Relaxed structures from a DFT study of these cases:
- an O vacancy with added 2 H near the interface of amorphous Al2O3 on amorphous InGa3Zn2O8
- an O vacancy near the interface of amorphous Al2O3 on amorphous InGa3Zn2O8

They can include metastable forms and reference structures, such as a clean host or a free molecule. Learned potentials proposed many of the starting structures, and made any amorphous part.

A periodic cell (Al52Ga30H2In10O157Zn20, charge +3, net moment 1 μB), relaxed in r2SCAN:
271
Lattice="11 0 0 0 11 0 0 0 25.3497" pbc="T T T"
Ga 8.395 3.79 0.158
O 7.814 9.329 0.279
O 0.338 9.862 0.312
In 2.553 3.838 0.368
Zn 7.274 0.244 0.537
Zn 3.653 0.615 0.704
O 5.601 7.128 0.758
Ga 9.591 9.07 0.901
Ga 5.658 5.205 0.964
O 8.935 5.378 1.06
Ga 3.478 7.279 1.093
O 5.858 3.173 1.2
In 10.952 6.145 1.16
O 1.543 7.65 1.245
O 3.736 5.327 1.359
O 9.091 2.684 1.49
Zn 0.032 2.869 1.622
O 0.459 0.982 1.733
O 3.044 2.283 1.706
Zn 1.521 9.597 1.907
O 3.358 10.095 1.858
O 6.287 0.354 2.217
O 9.033 10.434 2.177
O 0.759 4.505 2.339
O 9.865 7.723 2.288
Ga 6.027 2.098 2.632
Zn 8.3 6.323 2.641
O 5.989 5.418 2.882
O 3.962 7.747 2.9
Ga 10.367 0.317 3.044
Zn 8.832 3.392 3.176
O 7.279 7.869 3.22
Zn 4.242 4.6 3.27
In 7.311 9.92 3.38
Ga 2.815 1.984 3.485
Ga 5.639 7.171 3.491
O 0.433 9.786 3.604
Ga 3.914 9.869 3.587
O 4.641 2.665 3.834
Ga 10.669 8.069 3.915
O 9.014 5.064 4.026
O 7.24 2.409 4.057
Ga 1.148 4.904 4.087
O 0.98 6.797 4.053
O 9.938 1.708 4.201
O 2.924 0.371 4.262
O 1.663 2.947 4.544
Zn 2.822 7.205 4.527
O 5.506 9.808 4.498
O 3.066 5.208 4.707
O 8.499 10.547 5.021
O 3.098 8.972 5.233
Zn 1.626 10.296 5.154
Ga 8.286 1.357 5.271
O 5.196 7.234 5.331
Ga 5.65 2.592 5.457
O 9.868 7.902 5.551
Zn 10.899 2.684 5.663
In 8.214 4.648 5.834
O 0.417 4.681 5.841
O 6.201 4.279 5.894
Ga 4.864 8.944 6.138
Zn 4.937 5.663 6.28
O 6.667 1.268 6.386
O 8.989 2.704 6.445
In 2.387 3.921 6.478
Zn 10.654 6.349 6.509
O 4.074 2.638 6.553
In 8.81 9.306 6.648
O 0.411 10.329 6.602
O 6.753 9.02 7.185
O 4.598 10.632 7.233
O 0.993 2.471 7.41
O 8.893 5.794 7.388
O 1.181 7.129 7.433
O 3.543 5.27 7.692
Ga 0.669 8.825 7.704
Zn 1.323 0.551 7.773
Ga 4.317 1.41 7.813
Ga 6.461 10.795 7.829
H 7.147 5.744 7.923
O 6.188 5.921 8.046
O 4.167 8.212 8.035
O 8.382 0.105 8.187
In 7.918 2.337 8.352
O 9.926 8.852 8.401
Zn 2.68 6.96 8.684
O 1.833 9.64 8.847
O 3 0.856 8.908
O 5.889 1.505 8.886
Ga 3.735 9.86 8.946
Ga 4.837 5.021 9.001
In 6.051 7.895 9.077
Ga 0.353 2.795 9.151
Zn 9.243 5.223 9.151
O 9.616 3.341 9.453
O 0.07 0.924 9.595
O 5.654 9.96 9.604
H 5.186 2.65 9.657
Ga 9.409 0.014 9.819
O 1.641 3.962 9.812
O 4.576 3.424 9.87
O 7.792 7.295 9.977
Ga 9.476 8.003 9.977
O 4.683 6.451 10.111
O 10.216 6.369 10.305
Zn 1.732 0.105 10.352
O 8.152 1.188 10.576
O 2.034 7.044 10.588
Zn 6.29 0.473 10.706
Ga 2.991 3.285 10.918
O 9.757 9.573 10.982
O 3.074 9.838 11.086
In 0.817 5.451 11.248
O 2.345 1.68 11.494
In 9.178 2.679 11.717
Zn 7.806 6.361 11.78
Ga 4.379 6.398 11.93
Ga 2.185 8.388 11.864
O 10.996 3.627 12.05
O 5.211 1.186 12.104
O 8.158 4.513 12.088
O 3.422 4.694 12.073
O 6.048 7.014 12.392
Zn 3.661 0.158 12.486
O 10.259 1.065 12.785
Ga 1.037 1.472 12.852
O 8.48 7.928 12.913
O 0.619 8.396 12.947
Ga 9.847 9.183 12.871
O 3.437 7.586 13.001
O 0.699 5.707 13.314
O 1.972 10.949 13.435
Ga 6.165 1.943 13.462
O 8.016 2.166 13.604
O 5.976 3.761 13.634
Ga 6.739 8.323 13.565
Zn 4.083 4.134 13.794
Al 7.825 4.16 13.81
O 6.542 10.127 13.754
Al 0.188 4.114 13.873
O 1.399 2.789 13.997
Al 0.731 7.146 14.274
O 9.724 10.077 14.461
Ga 9.418 0.983 14.597
O 9.533 4.063 14.55
O 7.507 5.679 14.751
Al 3.756 7.573 14.879
O 4.21 5.763 14.968
O 5.516 1.423 15.144
O 5.784 7.67 15.088
O 3.444 9.372 15.102
Al 2.056 10.488 15.14
O 2.103 6.89 15.293
O 10.345 7.34 15.301
Al 6.474 10.897 15.324
O 3.311 3.48 15.518
Al 5.889 5.841 15.606
Al 8.793 6.542 15.717
O 10.565 1.953 15.831
Al 1.517 2.548 15.799
O 0.848 4.338 15.777
Al 2.535 5.196 15.839
O 8.068 0.425 15.907
O 2.337 0.988 16
Al 9.987 9.039 15.98
O 0.733 9.673 16.022
O 8.295 8.267 16.069
Al 4.811 2.756 16.197
Al 9.838 3.6 16.358
O 5.856 4.18 16.456
O 5.791 9.843 16.529
Al 6.646 8.257 16.747
Al 4.129 9.408 16.764
O 8.15 2.911 16.938
O 9.048 5.221 16.901
O 4.094 7.681 16.987
O 6.748 6.415 17.162
Al 7.376 4.468 17.351
Al 8.041 1.254 17.484
O 2.649 5.335 17.582
O 2.961 10.245 17.648
O 4.381 1.992 17.678
O 1.63 2.609 17.737
Al 1.214 9.657 17.764
Al 2.762 1.066 17.913
Al 2.943 7.004 18.146
O 10.273 9.159 18.072
O 10.413 3.505 18.166
O 1.489 7.996 18.241
O 6.618 0.652 18.333
Al 1.307 4.365 18.363
O 9.452 0.855 18.475
Al 0.011 1.842 18.536
O 6.95 8.573 18.47
O 0.991 0.252 18.567
O 0.232 5.755 18.596
Al 9.569 5.086 18.944
Al 7.354 6.87 18.933
Al 10.855 7.463 18.962
O 7.61 4.815 19.071
O 9.102 6.896 19.07
Al 5.222 1.589 19.218
Al 9.555 10.282 19.337
Al 6.48 10.098 19.389
O 4.827 9.374 19.649
O 3.482 0.969 19.677
O 3.57 6.818 19.764
O 6.065 2.937 20.125
O 2.03 4.249 20.054
O 6.076 6.474 20.105
O 0.583 1.923 20.242
O 8.066 10.103 20.23
Al 1.097 0.171 20.471
Al 6.257 4.724 20.512
O 5.811 0.484 20.629
Al 5.012 7.857 20.645
O 2.213 9.756 20.593
O 9.892 4.712 20.664
O 0.28 7.515 20.688
Al 3.884 10.498 20.667
Al 3.061 5.515 20.817
O 10.552 10.337 20.763
Al 1.449 3.037 21.23
O 4.487 4.626 21.4
Al 6.678 1.838 21.462
Al 0.152 5.831 21.533
Al 1.838 8.155 21.528
O 6.341 8.617 21.644
O 8.362 2.321 21.942
O 1.908 6.257 21.918
O 3.694 8.181 21.904
Al 7.733 9.568 21.89
O 7.302 4.866 22.019
Al 8.982 4.179 22.113
O 1.118 0.412 22.28
O 2.805 2.446 22.263
O 0.554 3.995 22.365
O 4.028 10.924 22.484
Al 4.245 3.397 22.648
Al 10.749 10.163 22.583
O 9.22 9.039 22.717
O 5.724 2.445 22.839
O 9.902 6 22.795
O 7.235 0.071 22.882
Al 2.599 0.814 23.043
O 0.952 8.828 23.056
Al 8.582 1.356 23.446
Al 6.682 5.747 23.427
O 5.109 6.373 23.489
Al 9.344 7.452 23.536
Al 4.285 7.877 23.505
Al 5.493 10.757 23.491
O 10.072 0.452 23.894
O 9.381 3.678 23.893
Al 0.137 3.95 24.029
O 7.676 7.091 24.05
O 5.44 9.119 24.181
O 4.15 3.478 24.426
O 2.233 0.518 24.715
Al 5.805 2.597 24.734
O 2.99 7.941 24.709
O 7.601 1.928 24.83
O 6.722 4.541 24.797
Al 1.171 8.361 24.791
O 5.274 0.81 24.932
O 0.661 2.581 25.045
O 1.024 5.138 24.983
O 10.361 7.695 24.985
Al 6.632 8.14 25.059
Al 0.505 0.714 25.212

A periodic cell (Al52Ga30H2In10O157Zn20, charge +3, net moment 1 μB), relaxed in r2SCAN:
271
Lattice="11 0 0 0 11 0 0 0 25.3497" pbc="T T T"
Ga 8.332 3.835 0.222
O 7.806 9.356 0.26
O 0.278 9.903 0.323
In 2.517 3.899 0.402
Zn 7.249 0.241 0.553
Zn 3.605 0.643 0.659
O 5.588 7.21 0.815
Ga 5.542 5.249 0.949
Ga 9.551 9.104 0.931
Ga 3.417 7.329 1.065
O 5.805 3.167 1.212
O 3.679 5.446 1.228
O 8.896 5.412 1.156
In 10.912 6.176 1.161
O 1.492 7.703 1.252
O 2.98 2.277 1.65
O 8.977 2.769 1.624
Zn 10.928 2.901 1.664
O 0.382 1.015 1.77
O 3.308 10.146 1.839
Zn 1.469 9.673 1.909
O 6.221 0.284 2.215
O 8.979 10.472 2.209
O 0.729 4.53 2.34
O 9.835 7.747 2.317
Ga 6.001 2.039 2.594
Zn 8.266 6.363 2.743
O 5.993 5.479 2.82
O 3.91 7.835 2.888
Ga 10.291 0.374 3.099
O 7.244 7.94 3.245
Zn 8.662 3.581 3.267
Ga 2.774 1.957 3.413
Ga 5.597 7.234 3.386
In 7.279 9.969 3.476
O 0.383 9.826 3.618
Ga 3.877 9.893 3.561
O 4.606 2.503 3.82
Zn 4.666 4.506 3.767
Ga 10.673 8.092 3.913
O 7.179 2.351 4.042
Ga 1.28 4.854 4.054
O 0.959 6.78 4.121
O 2.855 0.357 4.241
O 9.931 1.792 4.279
O 8.748 5.155 4.283
O 1.709 2.946 4.518
Zn 2.826 7.19 4.48
O 5.429 9.874 4.578
O 3.117 5.203 4.726
O 8.564 10.627 5.022
O 3.006 8.96 5.247
Zn 1.566 10.314 5.152
Ga 8.284 1.445 5.279
O 5.173 7.251 5.271
Ga 5.574 2.405 5.461
O 5.882 4.249 5.533
O 9.943 7.961 5.594
Zn 10.737 2.885 5.699
O 0.533 4.688 5.814
In 7.828 4.804 6.098
Ga 4.709 8.913 6.115
Zn 4.857 5.747 6.327
Zn 10.944 6.422 6.321
O 6.675 1.17 6.363
O 8.788 2.877 6.493
In 2.434 3.757 6.469
O 4.093 2.429 6.616
In 9.127 9.53 6.693
O 0.429 10.305 6.683
O 7.066 8.992 7.265
O 0.824 2.509 7.352
O 9.225 5.831 7.416
O 4.617 10.507 7.426
H 8.808 6.7 7.495
O 1.363 7.141 7.467
Zn 1.35 0.646 7.721
O 3.61 5.069 7.735
Ga 6.565 10.734 7.711
O 6.439 5.642 7.776
Ga 0.875 8.825 7.798
O 4.331 7.994 7.92
Ga 4.352 1.337 8.032
O 8.565 0.16 8.156
In 7.919 2.289 8.456
O 10.126 8.86 8.496
Zn 2.834 6.713 8.66
Ga 5.14 4.829 8.841
O 2.129 9.743 8.758
O 6.011 1.177 8.909
O 2.792 1.347 8.901
In 6.316 7.64 8.864
Ga 0.326 2.808 9.139
Ga 3.974 9.5 9.053
Zn 9.203 5.288 9.394
O 9.581 3.381 9.463
O 0.131 0.938 9.639
O 4.65 3.271 9.79
O 1.637 3.966 9.762
O 5.738 9.571 9.775
Ga 9.507 10.998 9.833
O 8.058 7.012 9.877
O 4.979 6.245 9.973
Ga 9.663 7.963 10.044
Zn 1.932 0.176 10.255
H 5.34 2.78 10.266
O 10.552 6.401 10.256
O 8.199 1.124 10.588
Zn 6.369 0.202 10.722
O 2.441 7.001 10.669
Ga 3.001 3.213 10.771
O 9.755 9.551 11.023
O 3.15 9.834 11.093
In 1.026 5.41 11.29
O 2.414 1.67 11.549
In 9.209 2.648 11.722
Ga 4.269 6.454 11.701
Zn 7.703 6.342 11.808
Ga 2.244 8.447 11.945
O 5.28 1.171 11.997
O 0.018 3.617 12.03
O 8.171 4.506 12.044
O 3.382 4.662 11.954
O 5.963 7.064 12.283
Zn 3.712 0.186 12.497
O 10.27 1.043 12.802
Ga 1.057 1.428 12.843
O 8.422 7.925 12.881
O 0.619 8.356 12.918
Ga 9.82 9.149 12.897
O 3.456 7.568 13.029
O 0.762 5.673 13.327
Ga 6.164 1.943 13.401
O 2.004 10.9 13.42
Ga 6.653 8.327 13.495
O 8.013 2.17 13.578
O 5.962 3.761 13.556
Zn 4.072 4.193 13.711
O 6.494 10.135 13.7
Al 7.824 4.146 13.774
Al 0.187 4.087 13.855
O 1.367 2.746 13.999
Al 0.746 7.123 14.272
O 9.529 4.054 14.524
O 9.713 10.059 14.47
Ga 9.421 0.974 14.6
O 7.497 5.675 14.7
Al 3.761 7.557 14.879
O 4.201 5.749 14.965
O 5.488 1.421 15.076
O 5.778 7.662 15.056
O 3.449 9.357 15.107
Al 2.066 10.473 15.141
O 2.102 6.886 15.312
O 10.331 7.33 15.255
Al 6.446 10.897 15.281
O 3.298 3.479 15.467
Al 5.886 5.828 15.575
Al 8.777 6.534 15.684
O 10.547 1.942 15.843
Al 1.507 2.541 15.792
O 0.833 4.324 15.767
Al 2.53 5.178 15.831
O 8.036 0.433 15.871
O 2.33 0.983 15.987
Al 9.987 9.02 15.987
O 0.735 9.659 16.01
Al 4.793 2.753 16.149
O 8.296 8.252 16.064
Al 9.831 3.602 16.346
O 5.861 4.163 16.407
O 5.787 9.839 16.495
Al 6.641 8.251 16.722
Al 4.129 9.398 16.769
O 8.143 2.907 16.929
O 9.03 5.218 16.87
O 4.098 7.671 16.99
O 6.734 6.405 17.13
Al 7.363 4.461 17.335
Al 8.02 1.248 17.461
O 4.379 1.996 17.643
O 2.635 5.321 17.578
O 2.955 10.246 17.636
O 1.619 2.607 17.724
Al 1.211 9.656 17.755
Al 2.756 1.071 17.899
O 10.258 9.155 18.049
Al 2.929 6.993 18.136
O 10.399 3.508 18.159
O 1.478 7.993 18.229
O 6.599 0.651 18.318
O 9.433 0.843 18.449
Al 1.285 4.361 18.362
O 6.921 8.569 18.448
Al 10.991 1.837 18.512
O 0.976 0.251 18.552
O 0.211 5.757 18.583
Al 9.546 5.09 18.94
Al 7.33 6.865 18.916
Al 10.838 7.463 18.947
O 9.08 6.901 19.048
O 7.589 4.823 19.054
Al 5.212 1.602 19.2
Al 9.53 10.276 19.32
Al 6.455 10.097 19.375
O 4.8 9.382 19.639
O 3.475 0.983 19.651
O 3.539 6.815 19.763
O 6.041 2.95 20.125
O 1.983 4.257 20.066
O 6.048 6.478 20.088
O 0.553 1.929 20.22
O 8.04 10.101 20.214
Al 1.065 0.178 20.457
Al 6.226 4.737 20.521
O 5.789 0.496 20.618
Al 4.98 7.862 20.635
O 2.193 9.774 20.589
O 9.854 4.736 20.664
O 0.258 7.532 20.673
O 10.523 10.338 20.746
Al 3.866 10.521 20.656
Al 3.021 5.521 20.826
Al 1.384 3.046 21.239
O 4.455 4.644 21.416
Al 6.651 1.851 21.471
Al 0.109 5.858 21.529
Al 1.806 8.172 21.529
O 6.31 8.623 21.63
O 1.863 6.263 21.924
O 3.663 8.181 21.899
Al 7.695 9.584 21.88
O 8.331 2.356 21.969
O 7.263 4.893 22.033
Al 8.956 4.222 22.14
O 1.074 0.433 22.26
O 2.757 2.465 22.258
O 0.466 3.979 22.382
O 3.99 10.946 22.478
Al 10.707 10.19 22.574
Al 4.203 3.405 22.659
O 9.18 9.065 22.712
O 5.69 2.458 22.845
O 9.857 6.04 22.782
O 7.196 0.099 22.865
Al 2.549 0.831 23.033
O 0.905 8.853 23.049
Al 6.642 5.767 23.449
Al 8.535 1.372 23.461
O 5.073 6.406 23.544
Al 9.304 7.484 23.543
Al 4.25 7.912 23.51
Al 5.458 10.786 23.485
O 10.032 0.478 23.888
O 9.312 3.758 23.949
Al 0.078 3.964 24.057
O 7.643 7.109 24.064
O 5.421 9.147 24.168
O 4.101 3.477 24.432
O 2.16 0.541 24.699
O 2.941 8.023 24.698
Al 5.762 2.614 24.751
O 6.668 4.57 24.832
Al 1.12 8.409 24.794
O 5.243 0.826 24.929
O 7.576 1.938 24.863
O 0.969 5.164 24.985
O 10.32 7.726 24.995
O 0.565 2.604 25.089
Al 6.604 8.172 25.069
Al 0.444 0.754 25.229

A periodic cell (Al52Ga30H2In10O157Zn20, charge +3, net moment 1 μB), relaxed in r2SCAN:
271
Lattice="11 0 0 0 11 0 0 0 25.3497" pbc="T T T"
Ga 8.366 3.79 0.152
O 7.82 9.353 0.228
O 0.291 9.866 0.262
In 2.558 3.887 0.377
Zn 7.418 0.289 0.632
Zn 3.626 0.66 0.678
O 5.631 7.169 0.781
Ga 9.571 9.089 0.869
Ga 5.574 5.222 0.973
Ga 3.428 7.294 1.038
O 8.911 5.35 1.146
O 5.813 3.201 1.214
O 3.704 5.425 1.204
In 10.927 6.156 1.168
O 1.499 7.673 1.23
O 9.099 2.708 1.493
Zn 0.047 2.844 1.609
O 0.442 0.954 1.706
O 3.004 2.297 1.68
O 3.314 10.102 1.767
Zn 1.468 9.665 1.86
O 8.986 10.504 2.108
O 6.302 0.415 2.236
O 9.835 7.76 2.271
O 0.705 4.498 2.355
Zn 8.246 6.417 2.636
Ga 6.085 2.162 2.657
O 3.9 7.778 2.843
O 5.997 5.492 2.859
Ga 10.316 0.358 3.031
Zn 8.855 3.703 3.043
O 7.249 7.949 3.196
Ga 2.817 1.994 3.447
Ga 5.596 7.268 3.406
In 7.273 9.976 3.407
Ga 3.843 9.865 3.49
O 0.376 9.811 3.562
O 4.651 2.555 3.898
O 7.363 2.63 3.929
Zn 4.663 4.589 3.855
Ga 10.628 8.104 3.896
Ga 1.21 4.823 4.077
O 8.922 5.246 4.128
O 0.867 6.749 4.132
O 2.875 0.357 4.188
O 10.04 1.772 4.204
Zn 2.762 7.157 4.395
O 5.418 9.741 4.414
O 1.731 2.935 4.581
O 3.045 5.209 4.707
O 8.553 10.685 4.908
Ga 8.319 1.522 5.098
O 2.941 8.933 5.111
Zn 1.553 10.341 5.094
O 5.16 7.222 5.269
Ga 5.425 2.469 5.608
O 5.891 4.292 5.635
O 9.907 8.048 5.587
Zn 10.883 2.724 5.707
O 0.458 4.653 5.844
In 7.923 4.656 5.794
Ga 4.623 8.889 6.02
O 6.668 1.231 6.127
Zn 10.839 6.424 6.255
O 8.891 2.844 6.392
In 2.406 3.928 6.523
Zn 4.976 5.84 6.51
In 9.07 9.646 6.643
O 0.45 10.388 6.635
O 4.038 2.567 6.824
O 4.578 10.493 7.043
O 8.996 5.861 7.251
H 8.493 6.689 7.261
O 7.071 9.134 7.271
O 0.993 2.457 7.437
Ga 6.367 10.847 7.405
O 1.162 7.145 7.486
Zn 1.579 0.597 7.719
Ga 0.758 8.863 7.717
O 3.481 5.271 7.753
O 4.201 8.089 7.864
O 8.744 0.298 8.018
O 6.269 5.735 8.053
In 8.046 2.28 8.362
Ga 4.464 1.973 8.502
O 10.05 9.022 8.532
O 6.139 1.235 8.731
Zn 2.699 6.937 8.718
Ga 3.877 9.859 8.733
O 1.995 9.681 8.754
In 6.118 7.823 8.892
O 3.178 0.802 8.95
Ga 4.872 5.019 9.024
Ga 0.324 2.792 9.163
Zn 8.968 5.287 9.17
O 9.583 3.406 9.424
O 0.164 0.959 9.714
O 5.516 9.736 9.685
Ga 9.577 10.905 9.679
O 4.506 3.36 9.753
O 1.589 3.941 9.887
O 7.877 7.225 9.864
Ga 9.568 7.998 9.998
O 4.686 6.487 10.1
Zn 1.848 0.12 10.339
O 10.159 6.309 10.316
O 8.246 1.021 10.524
Zn 6.346 0.272 10.574
O 1.99 7.035 10.613
Ga 3.027 3.319 10.925
O 9.787 9.541 11.034
In 0.768 5.429 11.239
O 2.962 9.821 11.199
O 2.421 1.708 11.55
In 9.247 2.408 11.723
Zn 7.825 6.531 11.744
H 7.042 4.271 11.845
Ga 4.378 6.446 11.904
Ga 2.148 8.365 11.911
O 5.315 1.043 12.026
O 7.967 4.503 12.044
O 10.795 3.674 12.086
O 3.504 4.704 12.074
O 6.064 6.994 12.429
Zn 3.735 0.074 12.477
O 10.348 0.954 12.872
Ga 1.138 1.383 12.897
Ga 9.871 9.192 12.903
O 3.439 7.57 13.028
O 8.488 7.93 12.961
O 0.602 8.36 13.008
O 0.717 5.666 13.318
Ga 6.186 1.817 13.411
O 6.006 3.665 13.548
O 2.067 10.923 13.514
O 8.048 2.131 13.568
Ga 6.734 8.316 13.61
Zn 4.125 4.126 13.791
O 6.553 10.116 13.8
Al 0.155 4.086 13.87
Al 7.817 4.064 13.906
O 1.357 2.773 13.99
Al 0.729 7.097 14.3
O 9.713 10.023 14.524
O 9.51 4.043 14.568
Ga 9.474 0.914 14.667
O 7.493 5.626 14.761
Al 3.758 7.546 14.894
O 4.221 5.736 14.979
O 5.526 1.401 15.124
O 5.795 7.646 15.12
O 3.481 9.329 15.155
Al 2.105 10.453 15.204
O 2.109 6.855 15.311
O 10.349 7.282 15.337
Al 6.473 10.877 15.37
O 3.309 3.455 15.495
Al 5.883 5.827 15.636
Al 8.785 6.504 15.733
Al 1.508 2.533 15.8
O 0.831 4.313 15.782
Al 2.533 5.161 15.842
O 8.068 0.423 15.924
O 10.572 1.937 15.865
O 2.338 0.985 16.023
Al 10.006 8.982 16.027
O 0.75 9.639 16.04
O 8.299 8.223 16.091
Al 4.803 2.723 16.186
Al 9.846 3.587 16.388
O 5.863 4.142 16.433
O 5.804 9.811 16.569
Al 6.659 8.226 16.779
Al 4.148 9.358 16.827
O 8.148 2.894 16.94
O 9.042 5.194 16.917
O 4.108 7.63 17.022
O 6.747 6.376 17.181
Al 7.368 4.444 17.369
Al 8.034 1.243 17.507
O 2.649 5.296 17.585
O 2.953 10.229 17.639
O 4.381 1.971 17.672
O 1.626 2.599 17.746
Al 1.219 9.633 17.783
Al 2.756 1.054 17.919
O 10.265 9.131 18.068
O 10.403 3.483 18.183
Al 2.932 6.962 18.156
O 1.486 7.968 18.247
O 6.612 0.633 18.34
Al 1.307 4.342 18.38
O 9.455 0.837 18.473
Al 0.01 1.823 18.539
O 6.957 8.537 18.499
O 0.986 0.236 18.566
O 0.227 5.73 18.59
Al 9.566 5.06 18.96
Al 7.353 6.834 18.965
Al 10.852 7.433 18.968
O 7.605 4.787 19.088
O 9.1 6.868 19.083
Al 5.214 1.565 19.22
Al 9.552 10.266 19.333
Al 6.469 10.065 19.413
O 4.797 9.355 19.606
O 3.472 0.952 19.672
O 3.553 6.791 19.774
O 6.051 2.908 20.134
O 2.016 4.242 20.071
O 6.052 6.44 20.105
O 0.576 1.91 20.243
O 8.066 10.122 20.228
Al 1.094 0.159 20.47
Al 6.232 4.695 20.532
O 5.785 0.452 20.625
Al 4.994 7.839 20.62
O 2.205 9.744 20.583
O 9.892 4.689 20.674
O 0.28 7.49 20.686
Al 3.883 10.48 20.668
Al 3.05 5.5 20.843
O 10.553 10.314 20.751
Al 1.431 3.024 21.241
O 4.476 4.605 21.411
Al 6.666 1.8 21.475
Al 0.15 5.814 21.549
Al 1.827 8.148 21.527
O 6.34 8.626 21.566
O 8.345 2.327 21.942
O 1.904 6.256 21.94
O 3.69 8.189 21.884
Al 7.716 9.579 21.884
O 7.279 4.865 22.029
Al 8.957 4.186 22.118
O 1.102 0.401 22.273
O 2.793 2.425 22.252
O 0.557 3.998 22.378
O 4.019 10.916 22.485
Al 10.729 10.16 22.572
Al 4.233 3.368 22.651
O 9.198 9.042 22.708
O 5.715 2.426 22.844
O 9.877 6 22.781
O 7.21 0.093 22.857
Al 2.584 0.799 23.036
O 0.922 8.82 23.036
Al 8.559 1.364 23.443
Al 6.655 5.747 23.44
O 5.089 6.391 23.487
Al 9.322 7.452 23.521
Al 4.269 7.897 23.493
Al 5.477 10.786 23.517
O 10.047 0.46 23.872
O 9.36 3.694 23.895
Al 0.119 3.944 24.037
O 7.659 7.093 24.039
O 5.444 9.126 24.146
O 4.128 3.462 24.417
O 2.202 0.504 24.697
O 2.957 7.984 24.676
O 7.592 1.931 24.844
Al 5.777 2.598 24.755
O 6.7 4.547 24.808
Al 1.137 8.364 24.773
O 5.244 0.832 24.939
O 0.642 2.573 25.031
O 0.979 5.139 24.998
O 10.333 7.681 24.974
Al 6.628 8.16 25.05
Al 0.481 0.72 25.181
